Relaxed structures from a DFT study of interstitial Cu at the single Shockley stacking fault (3,1) on (0001) in SiC (P63mc); 4H polytype

They can include metastable forms, forms that only their symmetry keeps from distorting, and reference structures, such as a clean host or a free molecule. Many lattices were held, and may come from another functional. Learned potentials proposed many of the starting structures, and made any amorphous part.

A periodic cell with the fault and a point defect at one site (144 C, 1 Cu and 144 Si atoms, charge +1), relaxed in r2SCAN:
289
Lattice="9.2277 -5.3276 0 0 10.6552 0 -1.538 -0.8879 30.2142" pbc="T T T"
Si 0.001 0 -0.003
Si 3.076 0 -0.003
Si 1.539 2.664 -0.003
Si 4.614 2.664 -0.003
C 4.613 -2.664 1.89
C 7.689 -2.664 1.89
C 0 0 1.891
C 3.076 0 1.891
C 6.151 0 1.89
C 1.538 2.663 1.891
C 4.613 2.663 1.891
C 7.689 2.664 1.89
C -0.001 5.327 1.89
C 3.076 5.327 1.89
C 6.152 5.327 1.89
C 1.538 7.991 1.89
Si 7.689 -4.44 2.507
Si 3.075 -1.776 2.507
Si 6.151 -1.776 2.507
Si 1.538 0.888 2.508
Si 4.613 0.888 2.508
Si 7.689 0.888 2.507
Si 0 3.551 2.507
Si 3.075 3.551 2.508
Si 6.151 3.551 2.507
Si 1.537 6.215 2.507
Si 4.613 6.215 2.507
Si 0 8.879 2.507
C 7.688 -4.441 4.396
C 3.074 -1.777 4.397
C 6.15 -1.777 4.396
C 1.536 0.887 4.399
C 4.612 0.887 4.399
C 7.687 0.887 4.396
C -0.002 3.551 4.397
C 3.074 3.55 4.399
C 6.15 3.551 4.397
C 1.536 6.214 4.396
C 4.612 6.214 4.396
C -0.002 8.879 4.396
Si 6.15 -3.553 5.016
Si 1.536 -0.89 5.02
Si 4.612 -0.89 5.02
Si 7.687 -0.889 5.019
Si -0.002 1.775 5.02
Si 3.074 1.775 5.023
Si 6.15 1.775 5.02
Si 1.535 4.438 5.02
Si 4.612 4.438 5.02
Si 7.688 4.438 5.019
Si -0.002 7.102 5.016
Si 3.074 7.102 5.018
C 6.15 -3.553 6.911
C 1.535 -0.89 6.918
C 4.611 -0.891 6.918
C 7.687 -0.889 6.915
C -0.003 1.775 6.918
C 3.074 1.774 6.923
C 6.15 1.775 6.918
C 1.535 4.439 6.918
C 4.612 4.439 6.918
C 7.688 4.439 6.915
C -0.002 7.102 6.911
C 3.074 7.101 6.915
Si 7.684 -4.44 7.528
Si 3.074 -1.78 7.531
Si 6.15 -1.78 7.528
Si 1.533 0.885 7.532
Si 4.614 0.885 7.532
Si 7.691 0.887 7.527
Si -0.005 3.552 7.531
Si 3.074 3.553 7.532
Si 6.152 3.552 7.531
Si 1.533 6.217 7.527
Si 4.614 6.216 7.527
Si -0.003 8.875 7.527
C 7.681 -4.44 9.421
C 3.074 -1.781 9.425
C 6.154 -1.784 9.42
C 1.53 0.883 9.431
C 4.618 0.883 9.431
C 7.696 0.888 9.42
C -0.005 3.553 9.425
C 3.074 3.558 9.431
C 6.153 3.553 9.425
C 1.532 6.221 9.42
C 4.617 6.221 9.42
C -0.005 8.871 9.421
Si -0.021 -0.012 10.023
Si 3.075 -0.008 10.04
Si 6.171 -0.013 10.023
Si 1.531 2.666 10.039
Si 4.618 2.666 10.04
Si 3.075 5.35 10.023
Si 4.615 -2.661 10.053
Si 7.69 -2.668 10.053
Si 7.687 2.659 10.053
Si 0.003 5.327 10.053
Si 6.146 5.327 10.053
Si 1.534 7.994 10.053
C -0.084 -0.048 11.922
C 3.076 -0.028 11.935
C 6.235 -0.048 11.922
C 1.514 2.678 11.935
C 4.637 2.677 11.935
C 3.076 5.423 11.922
C 4.622 -2.652 11.955
C 7.696 -2.677 11.956
C 7.683 2.65 11.956
C 0.014 5.329 11.955
C 6.137 5.329 11.956
C 1.529 8.003 11.956
Si 1.387 0.801 12.51
Si 4.764 0.8 12.51
Si 3.075 3.725 12.51
Si 7.657 -4.441 12.588
Si 3.076 -1.786 12.588
Si 6.169 -1.803 12.588
Si 7.722 0.886 12.588
Si -0.009 3.557 12.588
Si 6.16 3.557 12.588
Si 1.523 6.244 12.588
Si 4.629 6.244 12.588
Si -0.018 8.852 12.588
Cu 3.076 1.776 13.26
C 7.685 -4.441 14.476
C 3.077 -1.776 14.477
C 6.157 -1.779 14.476
C 1.512 0.873 14.503
C 4.641 0.873 14.503
C 7.696 0.886 14.476
C 0.001 3.552 14.477
C 3.077 3.582 14.503
C 6.152 3.552 14.477
C 1.538 6.222 14.476
C 4.616 6.222 14.476
C -0.004 8.876 14.476
Si 6.153 -3.551 15.113
Si 1.535 -0.902 15.118
Si 4.618 -0.902 15.118
Si 7.691 -0.888 15.112
Si -0.013 1.78 15.118
Si 6.167 1.78 15.118
Si 7.69 4.44 15.112
Si 1.528 4.45 15.118
Si 4.625 4.45 15.118
Si 0.001 7.104 15.113
Si 3.077 7.104 15.112
Si 3.077 1.776 15.324
C 6.154 -3.551 16.996
C 1.541 -0.89 17.003
C 4.614 -0.89 17.003
C 7.69 -0.886 16.997
C 0 1.779 17.003
C 6.155 1.779 17.003
C 1.537 4.441 17.003
C 4.619 4.441 17.003
C 7.693 4.441 16.997
C 0.002 7.104 16.996
C 3.078 7.102 16.997
C 3.078 1.777 17.115
Si 4.616 -2.668 17.638
Si 7.688 -2.661 17.637
Si 0.001 0 17.638
Si 6.154 0 17.638
Si 7.696 2.667 17.638
Si -0.002 5.331 17.637
Si 3.078 5.329 17.638
Si 6.157 5.331 17.638
Si 1.539 7.988 17.638
Si 3.078 -0.028 17.671
Si 1.515 2.679 17.671
Si 4.64 2.679 17.671
C 4.616 -2.665 19.524
C 7.69 -2.662 19.524
C 0.003 0.002 19.525
C 3.078 -0.006 19.543
C 6.153 0.002 19.525
C 1.534 2.669 19.543
C 4.623 2.669 19.543
C 7.694 2.666 19.524
C 0.001 5.33 19.524
C 3.078 5.328 19.525
C 6.156 5.33 19.524
C 1.54 7.991 19.524
Si 6.154 -3.551 20.159
Si 1.536 -0.891 20.166
Si 4.62 -0.891 20.166
Si 7.691 -0.887 20.16
Si -0.003 1.776 20.166
Si 3.078 1.777 20.167
Si 6.159 1.776 20.166
Si 1.538 4.446 20.166
Si 4.618 4.446 20.166
Si 7.692 4.441 20.16
Si 0.002 7.105 20.159
Si 3.078 7.104 20.16
C 6.153 -3.551 22.046
C 7.692 -0.887 22.047
C 7.691 4.44 22.047
C 0.002 7.104 22.046
C 3.077 7.105 22.046
C 1.538 -0.888 22.05
C 4.617 -0.888 22.05
C 0 1.776 22.05
C 3.077 1.777 22.05
C 6.155 1.776 22.05
C 1.539 4.443 22.05
C 4.615 4.443 22.05
Si 4.616 -2.664 22.675
Si 7.69 -2.663 22.675
Si 0 0 22.676
Si 3.077 0 22.675
Si 6.155 0 22.676
Si 1.538 2.665 22.675
Si 4.616 2.665 22.675
Si 7.692 2.665 22.675
Si 0.001 5.329 22.675
Si 3.077 5.33 22.676
Si 6.154 5.329 22.675
Si 1.539 7.991 22.675
C 4.615 -2.664 24.556
C 7.691 -2.663 24.556
C 0.001 0.001 24.557
C 3.077 0.001 24.556
C 6.153 0.001 24.557
C 1.539 2.665 24.556
C 4.615 2.665 24.556
C 7.691 2.665 24.556
C 0.001 5.329 24.556
C 3.077 5.329 24.557
C 6.153 5.329 24.556
C 1.539 7.992 24.556
Si 7.691 -4.439 25.188
Si 3.077 -1.775 25.187
Si 6.153 -1.775 25.188
Si 1.539 0.889 25.187
Si 4.615 0.889 25.187
Si 7.691 0.889 25.188
Si 0.001 3.553 25.187
Si 3.077 3.553 25.187
Si 6.153 3.553 25.187
Si 1.539 6.216 25.188
Si 4.615 6.216 25.188
Si 0.001 8.88 25.188
C 7.691 -4.439 27.077
C 3.077 -1.775 27.077
C 6.153 -1.775 27.077
C 1.539 0.889 27.077
C 4.615 0.889 27.077
C 7.691 0.889 27.078
C 0.001 3.553 27.077
C 3.077 3.552 27.077
C 6.153 3.553 27.077
C 1.539 6.216 27.077
C 4.615 6.216 27.078
C 0.001 8.88 27.077
Si 4.615 -2.663 27.699
Si 7.691 -2.663 27.699
Si 0.001 0.001 27.699
Si 3.077 0.001 27.699
Si 6.153 0.001 27.699
Si 1.539 2.664 27.699
Si 4.615 2.665 27.699
Si 7.691 2.665 27.699
Si 0.001 5.328 27.699
Si 3.077 5.328 27.699
Si 6.153 5.328 27.699
Si 1.539 7.992 27.699
C 4.614 -2.663 29.585
C 7.69 -2.663 29.585
C 0.001 0 29.585
C 3.076 0.001 29.585
C 6.152 0 29.585
C 1.539 2.664 29.584
C 4.614 2.664 29.584
C 7.69 2.664 29.585
C 0.001 5.328 29.585
C 3.076 5.328 29.585
C 6.153 5.328 29.585
C 1.539 7.992 29.585
Si 3.076 -3.551 30.211
Si 6.152 -3.551 30.211
Si 4.614 -0.887 30.211
Si 6.152 1.776 30.211
Si -1.538 4.44 30.211
Si 1.538 4.44 30.211
Si 4.614 4.44 30.211
Si 0 7.104 30.211

A periodic cell with the fault and a point defect at one site (144 C, 1 Cu and 144 Si atoms, charge +1), relaxed in r2SCAN:
289
Lattice="9.2277 -5.3276 0 0 10.6552 0 -1.538 -0.8879 30.2142" pbc="T T T"
C 0.001 0.001 1.808
C 4.615 -2.663 1.888
C 7.684 -2.637 1.873
C 3.103 -0.006 1.873
C 6.153 0.001 1.886
C 7.671 2.646 1.873
C 1.546 2.691 1.873
C 4.615 2.665 1.888
C 0.001 5.329 1.887
C 3.077 5.329 1.886
C 6.127 5.321 1.873
C 1.558 7.973 1.873
Si 7.609 -4.392 2.438
Si 1.621 0.936 2.438
Si 0.001 8.786 2.438
Si 3.082 -1.778 2.51
Si 6.143 -1.764 2.514
Si 4.629 0.892 2.514
Si 7.686 0.875 2.514
Si 6.148 3.55 2.51
Si 0.001 3.558 2.51
Si 3.087 3.563 2.514
Si 1.543 6.202 2.514
Si 4.601 6.22 2.514
Cu 0.002 0 3.781
C 7.624 -4.401 4.432
C 3.101 -1.789 4.402
C 6.151 -1.77 4.405
C 1.605 0.927 4.433
C 4.62 0.887 4.405
C 7.686 0.884 4.405
C 6.128 3.538 4.402
C 0.001 3.58 4.402
C 3.078 3.558 4.405
C 1.543 6.212 4.405
C 4.609 6.215 4.405
C 0 8.803 4.432
Si 4.625 -0.883 5.046
Si 7.681 -0.881 5.046
Si 6.151 1.765 5.046
Si 1.548 4.447 5.046
Si 4.604 4.445 5.045
Si 3.078 7.092 5.046
Si 6.12 -3.533 5.055
Si 1.622 -0.936 5.113
Si 3.108 1.795 5.055
Si 0 1.873 5.113
Si 7.606 4.392 5.113
Si 0 7.067 5.055
C 6.144 -3.547 6.94
C 4.613 -0.887 6.937
C 7.688 -0.889 6.937
C 3.084 1.781 6.941
C 6.153 1.776 6.937
C 1.539 4.439 6.937
C 4.614 4.441 6.937
C 0 7.094 6.94
C 3.074 7.103 6.937
C 1.544 -0.892 6.966
C 0 1.783 6.966
C 7.683 4.436 6.966
Si 7.679 -4.434 7.577
Si 3.087 -1.783 7.584
Si 6.15 -1.773 7.572
Si 1.548 0.894 7.577
Si 4.616 0.888 7.572
Si 7.688 0.885 7.572
Si 6.14 3.545 7.584
Si 0 3.565 7.584
Si 3.077 3.554 7.572
Si 1.539 6.213 7.572
Si 4.611 6.215 7.572
Si 0 8.867 7.577
C 7.687 -4.439 9.453
C 3.079 -1.778 9.457
C 6.152 -1.775 9.451
C 1.539 0.889 9.453
C 4.614 0.887 9.452
C 7.688 0.887 9.451
C 6.148 3.55 9.457
C 0 3.555 9.457
C 3.075 3.553 9.452
C 1.538 6.215 9.451
C 4.613 6.215 9.451
C -0.001 8.877 9.453
Si 4.616 -2.665 10.09
Si 7.689 -2.662 10.089
Si 0 0 10.086
Si 3.078 0 10.089
Si 6.151 0 10.089
Si 1.538 2.666 10.089
Si 4.611 2.662 10.09
Si 7.688 2.662 10.089
Si 0 5.331 10.09
Si 3.075 5.328 10.089
Si 6.149 5.327 10.089
Si 1.539 7.99 10.089
C 4.614 -2.664 11.975
C 7.689 -2.664 11.975
C -0.001 0 11.973
C 3.076 0 11.974
C 6.151 0 11.975
C 1.537 2.664 11.975
C 4.612 2.663 11.976
C 7.689 2.664 11.975
C -0.001 5.329 11.975
C 3.075 5.328 11.975
C 6.151 5.327 11.975
C 1.538 7.991 11.974
Si 7.689 -4.44 12.601
Si 3.076 -1.776 12.602
Si 6.152 -1.776 12.602
Si 1.537 0.888 12.601
Si 4.613 0.888 12.602
Si 7.689 0.888 12.602
Si -0.001 3.552 12.602
Si 3.075 3.552 12.602
Si 6.151 3.551 12.602
Si 1.538 6.216 12.602
Si 4.613 6.215 12.603
Si -0.001 8.879 12.601
C 7.69 -4.44 14.483
C 3.076 -1.776 14.484
C 6.152 -1.776 14.484
C 1.537 0.888 14.483
C 4.613 0.888 14.484
C 7.689 0.888 14.484
C 0 3.552 14.484
C 3.075 3.552 14.484
C 6.151 3.552 14.484
C 1.538 6.216 14.484
C 4.614 6.215 14.484
C 0 8.88 14.483
Si 6.152 -3.552 15.11
Si 1.538 -0.888 15.11
Si 4.614 -0.888 15.11
Si 7.689 -0.888 15.11
Si 0 1.776 15.11
Si 3.075 1.776 15.11
Si 6.151 1.776 15.11
Si 1.538 4.44 15.11
Si 4.613 4.44 15.11
Si 7.689 4.44 15.11
Si 0 7.104 15.11
Si 3.076 7.104 15.11
C 6.152 -3.552 16.994
C 1.538 -0.888 16.994
C 4.614 -0.888 16.994
C 7.69 -0.888 16.994
C 0 1.776 16.994
C 3.076 1.776 16.994
C 6.152 1.776 16.994
C 1.538 4.44 16.994
C 4.614 4.44 16.994
C 7.69 4.44 16.994
C 0 7.104 16.994
C 3.076 7.104 16.994
Si 4.614 -2.664 17.623
Si 7.69 -2.663 17.623
Si 0 0 17.623
Si 3.076 0 17.623
Si 6.152 0 17.623
Si 1.538 2.664 17.623
Si 4.614 2.664 17.623
Si 7.69 2.664 17.623
Si 0 5.328 17.623
Si 3.076 5.328 17.623
Si 6.152 5.328 17.623
Si 1.538 7.992 17.623
C 4.613 -2.664 19.513
C 7.689 -2.664 19.514
C -0.001 0 19.514
C 3.075 0 19.513
C 6.151 0 19.513
C 1.537 2.664 19.513
C 4.613 2.664 19.514
C 7.689 2.664 19.514
C -0.001 5.328 19.513
C 3.075 5.328 19.514
C 6.151 5.327 19.514
C 1.537 7.991 19.513
Si 6.151 -3.552 20.139
Si 1.537 -0.888 20.139
Si 4.613 -0.888 20.139
Si 7.689 -0.888 20.139
Si -0.001 1.776 20.139
Si 3.075 1.776 20.139
Si 6.151 1.776 20.139
Si 1.537 4.44 20.139
Si 4.613 4.44 20.14
Si 7.689 4.44 20.14
Si -0.001 7.103 20.139
Si 3.075 7.103 20.139
C 6.151 -3.552 22.032
C 1.537 -0.888 22.032
C 4.613 -0.888 22.032
C 7.689 -0.888 22.032
C -0.001 1.776 22.032
C 3.075 1.776 22.032
C 6.151 1.776 22.032
C 1.537 4.439 22.032
C 4.613 4.439 22.032
C 7.689 4.439 22.033
C -0.001 7.103 22.032
C 3.075 7.103 22.032
Si 4.613 -2.664 22.651
Si 7.689 -2.664 22.651
Si -0.001 0 22.651
Si 3.075 0 22.651
Si 6.151 0 22.651
Si 1.537 2.664 22.651
Si 4.613 2.664 22.651
Si 7.689 2.663 22.651
Si -0.001 5.327 22.651
Si 3.075 5.327 22.651
Si 6.151 5.327 22.651
Si 1.537 7.991 22.651
C 4.613 -2.664 24.54
C 7.689 -2.664 24.54
C 0 0 24.541
C 3.075 0 24.54
C 6.151 0 24.54
C 1.537 2.664 24.54
C 4.613 2.664 24.541
C 7.689 2.663 24.541
C -0.001 5.327 24.54
C 3.075 5.328 24.54
C 6.151 5.328 24.541
C 1.537 7.991 24.54
Si 7.689 -4.439 25.164
Si 3.075 -1.775 25.164
Si 6.151 -1.776 25.164
Si 1.539 0.889 25.163
Si 4.614 0.888 25.164
Si 7.689 0.887 25.163
Si 0 3.552 25.164
Si 3.075 3.552 25.164
Si 6.151 3.552 25.164
Si 1.537 6.215 25.164
Si 4.612 6.216 25.163
Si 0 8.879 25.164
C 7.69 -4.439 27.062
C 3.076 -1.774 27.061
C 6.151 -1.776 27.061
C 1.541 0.89 27.061
C 4.616 0.888 27.061
C 7.69 0.886 27.061
C 0.001 3.551 27.061
C 3.077 3.554 27.061
C 6.152 3.552 27.062
C 1.537 6.216 27.061
C 4.612 6.218 27.061
C 0.001 8.88 27.062
Si 4.612 -2.662 27.676
Si 7.69 -2.662 27.675
Si 0.004 0.003 27.672
Si 3.079 0.002 27.676
Si 6.152 -0.002 27.676
Si 1.541 2.666 27.676
Si 4.613 2.664 27.674
Si 7.69 2.661 27.672
Si 0.001 5.326 27.676
Si 3.074 5.329 27.676
Si 6.149 5.33 27.672
Si 1.54 7.991 27.675
C 4.613 -2.661 29.571
C 7.691 -2.659 29.569
C 0.007 0.004 29.567
C 3.08 0.002 29.571
C 6.153 -0.002 29.571
C 1.542 2.667 29.571
C 4.612 2.663 29.569
C 7.691 2.659 29.567
C 0.002 5.325 29.571
C 3.074 5.33 29.571
C 6.148 5.332 29.567
C 1.542 7.991 29.569
Si 3.079 -3.552 30.198
Si 6.152 -3.542 30.184
Si 1.548 -0.89 30.184
Si 4.615 -0.887 30.198
Si 0.003 1.786 30.184
Si 3.076 1.776 30.198
Si 6.146 1.771 30.184
Si -1.537 4.442 30.198
Si 1.539 4.441 30.198
Si 4.607 4.437 30.184
Si 7.691 4.441 30.158
Si 0.009 7.099 30.184

A periodic cell with the fault and a point defect at one site (144 C, 1 Cu and 144 Si atoms, charge +1), relaxed in r2SCAN:
289
Lattice="9.2277 -5.3276 0 0 10.6552 0 -1.538 -0.8879 30.2142" pbc="T T T"
Cu 1.539 -0.885 1.275
C 4.641 -2.674 1.89
C 7.688 -2.655 1.891
C -0.063 0.041 1.915
C 3.14 0.041 1.915
C 6.158 0.004 1.891
C 1.539 2.699 1.89
C 4.617 2.673 1.891
C 7.664 2.653 1.89
C -0.002 5.328 1.891
C 3.08 5.328 1.891
C 6.147 5.332 1.891
C 1.538 7.922 1.916
Si 7.658 -4.417 2.535
Si 6.163 -1.766 2.525
Si 4.647 0.911 2.535
Si 7.69 0.881 2.524
Si -0.009 3.563 2.524
Si 3.087 3.563 2.524
Si 6.142 3.562 2.525
Si 1.539 6.182 2.535
Si 4.615 6.208 2.524
Si 3.164 -1.822 2.59
Si 1.538 0.993 2.59
Si -0.087 8.834 2.591
C 7.684 -4.432 4.415
C 3.084 -1.776 4.437
C 6.153 -1.77 4.41
C 1.538 0.9 4.438
C 4.621 0.895 4.415
C 7.692 0.891 4.409
C -0.001 3.555 4.409
C 3.078 3.555 4.409
C 6.152 3.558 4.409
C 1.539 6.212 4.415
C 4.613 6.219 4.409
C -0.007 8.879 4.437
Si 7.69 -0.883 5.05
Si 4.614 4.444 5.05
Si 6.147 -3.545 5.052
Si 1.538 -0.884 5.055
Si 4.626 -0.878 5.06
Si -0.011 1.787 5.06
Si 3.088 1.787 5.06
Si 6.157 1.783 5.052
Si 1.538 4.438 5.052
Si 7.679 4.45 5.06
Si 0 7.094 5.06
Si 3.077 7.094 5.06
C 6.149 -3.547 6.938
C 1.538 -0.884 6.937
C 4.616 -0.882 6.942
C 7.69 -0.884 6.936
C -0.003 1.781 6.942
C 3.079 1.78 6.942
C 6.154 1.781 6.938
C 1.538 4.441 6.938
C 4.614 4.444 6.937
C 7.687 4.445 6.942
C 0.001 7.104 6.942
C 3.075 7.104 6.941
Si 7.687 -4.434 7.571
Si 3.077 -1.773 7.568
Si 6.153 -1.772 7.569
Si 1.538 0.893 7.568
Si 4.617 0.893 7.571
Si 7.689 0.891 7.569
Si -0.001 3.557 7.569
Si 3.077 3.556 7.569
Si 6.151 3.556 7.569
Si 1.538 6.216 7.57
Si 4.614 6.218 7.569
Si -0.001 8.882 7.568
C 7.689 -4.435 9.449
C 3.076 -1.772 9.447
C 6.153 -1.772 9.448
C 1.538 0.892 9.447
C 4.615 0.892 9.449
C 7.69 0.891 9.448
C 0 3.556 9.448
C 3.077 3.556 9.448
C 6.152 3.556 9.448
C 1.538 6.219 9.449
C 4.614 6.219 9.448
C 0 8.883 9.447
Si 4.615 -2.66 10.082
Si 7.69 -2.66 10.083
Si 0 0.004 10.081
Si 3.077 0.004 10.081
Si 6.153 0.004 10.083
Si 1.538 2.668 10.082
Si 4.614 2.668 10.083
Si 7.69 2.668 10.082
Si 0.001 5.332 10.083
Si 3.076 5.331 10.083
Si 6.152 5.331 10.083
Si 1.538 7.995 10.081
C 4.614 -2.66 11.969
C 7.69 -2.66 11.97
C 0 0.003 11.969
C 3.076 0.003 11.969
C 6.152 0.003 11.97
C 1.538 2.667 11.969
C 4.614 2.667 11.97
C 7.69 2.667 11.97
C 0 5.331 11.97
C 3.076 5.331 11.97
C 6.152 5.331 11.97
C 1.538 7.995 11.969
Si 7.69 -4.436 12.595
Si 3.076 -1.773 12.595
Si 6.152 -1.773 12.596
Si 1.538 0.891 12.595
Si 4.614 0.891 12.595
Si 7.69 0.891 12.595
Si 0 3.555 12.595
Si 3.076 3.555 12.596
Si 6.152 3.555 12.596
Si 1.538 6.219 12.595
Si 4.614 6.219 12.596
Si 0 8.883 12.595
C 7.69 -4.437 14.479
C 3.076 -1.773 14.479
C 6.152 -1.773 14.48
C 1.538 0.891 14.479
C 4.614 0.891 14.479
C 7.69 0.891 14.479
C 0 3.555 14.479
C 3.076 3.555 14.479
C 6.152 3.555 14.48
C 1.538 6.219 14.479
C 4.614 6.219 14.479
C 0 8.883 14.479
Si 6.152 -3.549 15.104
Si 1.538 -0.885 15.103
Si 4.614 -0.885 15.104
Si 7.69 -0.885 15.104
Si 0 1.779 15.103
Si 3.076 1.779 15.104
Si 6.152 1.779 15.104
Si 1.538 4.443 15.104
Si 4.614 4.443 15.104
Si 7.69 4.443 15.104
Si 0 7.107 15.104
Si 3.076 7.107 15.104
C 6.152 -3.549 16.99
C 1.538 -0.885 16.989
C 4.614 -0.885 16.99
C 7.69 -0.885 16.989
C 0 1.779 16.989
C 3.076 1.779 16.99
C 6.152 1.779 16.99
C 1.538 4.443 16.99
C 4.614 4.443 16.99
C 7.69 4.443 16.99
C 0 7.107 16.99
C 3.076 7.106 16.99
Si 4.614 -2.661 17.617
Si 7.69 -2.661 17.617
Si 0 0.003 17.617
Si 3.076 0.003 17.617
Si 6.152 0.003 17.617
Si 1.538 2.667 17.617
Si 4.614 2.667 17.617
Si 7.69 2.667 17.617
Si 0 5.331 17.617
Si 3.076 5.33 17.617
Si 6.152 5.33 17.617
Si 1.538 7.995 17.617
C 4.614 -2.66 19.509
C 7.69 -2.661 19.509
C 0 0.003 19.51
C 3.076 0.003 19.509
C 6.152 0.003 19.509
C 1.538 2.667 19.509
C 4.614 2.667 19.509
C 7.69 2.667 19.51
C 0 5.331 19.509
C 3.076 5.331 19.509
C 6.152 5.331 19.51
C 1.538 7.995 19.51
Si 6.152 -3.548 20.133
Si 1.538 -0.885 20.134
Si 4.614 -0.885 20.133
Si 7.69 -0.885 20.133
Si 0 1.779 20.134
Si 3.076 1.779 20.133
Si 6.152 1.779 20.134
Si 1.538 4.443 20.133
Si 4.614 4.443 20.133
Si 7.69 4.443 20.134
Si 0 7.107 20.134
Si 3.076 7.107 20.134
C 6.152 -3.549 22.028
C 1.538 -0.885 22.029
C 4.614 -0.885 22.028
C 7.689 -0.885 22.028
C 0 1.779 22.028
C 3.076 1.779 22.028
C 6.151 1.779 22.029
C 1.538 4.442 22.028
C 4.613 4.443 22.028
C 7.689 4.443 22.029
C 0 7.106 22.029
C 3.076 7.107 22.029
Si 4.614 -2.66 22.645
Si 7.689 -2.661 22.645
Si 0 0.003 22.646
Si 3.076 0.003 22.645
Si 6.152 0.003 22.645
Si 1.538 2.667 22.645
Si 4.613 2.667 22.645
Si 7.689 2.667 22.646
Si 0 5.33 22.645
Si 3.075 5.33 22.645
Si 6.151 5.331 22.645
Si 1.538 7.994 22.646
C 4.614 -2.659 24.537
C 7.689 -2.66 24.537
C 0 0.004 24.538
C 3.077 0.005 24.537
C 6.152 0.003 24.536
C 1.539 2.667 24.536
C 4.613 2.669 24.536
C 7.689 2.667 24.538
C 0 5.329 24.537
C 3.075 5.33 24.536
C 6.15 5.332 24.537
C 1.538 7.995 24.538
Si 7.688 -4.435 25.158
Si 3.078 -1.771 25.158
Si 6.152 -1.772 25.162
Si 1.539 0.893 25.158
Si 4.617 0.894 25.158
Si 7.69 0.89 25.158
Si 0 3.551 25.158
Si 3.076 3.556 25.162
Si 6.15 3.556 25.158
Si 1.538 6.217 25.158
Si 4.61 6.221 25.158
Si 0 8.883 25.158
C 7.686 -4.435 27.058
C 3.079 -1.768 27.058
C 6.152 -1.772 27.063
C 1.543 0.893 27.058
C 4.623 0.897 27.056
C 7.692 0.888 27.058
C 0.001 3.545 27.056
C 3.076 3.556 27.063
C 6.15 3.56 27.058
C 1.536 6.216 27.058
C 4.605 6.225 27.056
C 0 8.884 27.059
Si 4.614 -2.657 27.679
Si 7.688 -2.662 27.679
Si 0.001 0.009 27.662
Si 3.089 0.012 27.659
Si 6.155 0.003 27.679
Si 1.541 2.666 27.679
Si 4.615 2.671 27.679
Si 7.687 2.666 27.662
Si 0 5.317 27.659
Si 3.073 5.331 27.679
Si 6.14 5.339 27.659
Si 1.542 7.994 27.662
C 4.612 -2.653 29.576
C 7.687 -2.665 29.576
C 0 0.018 29.559
C 3.116 0.027 29.552
C 6.159 0.003 29.576
C 1.543 2.663 29.576
C 4.617 2.674 29.576
C 7.679 2.661 29.559
C 0.001 5.285 29.551
C 3.07 5.331 29.576
C 6.113 5.355 29.551
C 1.55 7.989 29.56
Si 7.62 -6.171 30.139
Si 1.608 -0.843 30.14
Si 0.001 7.026 30.14
Si 3.083 -3.551 30.204
Si 6.145 -3.536 30.208
Si 4.628 -0.882 30.208
Si 7.684 -0.897 30.208
Si 0.001 1.787 30.203
Si 3.085 1.792 30.208
Si 6.146 1.777 30.203
Si 1.545 4.431 30.208
Si 4.601 4.445 30.208
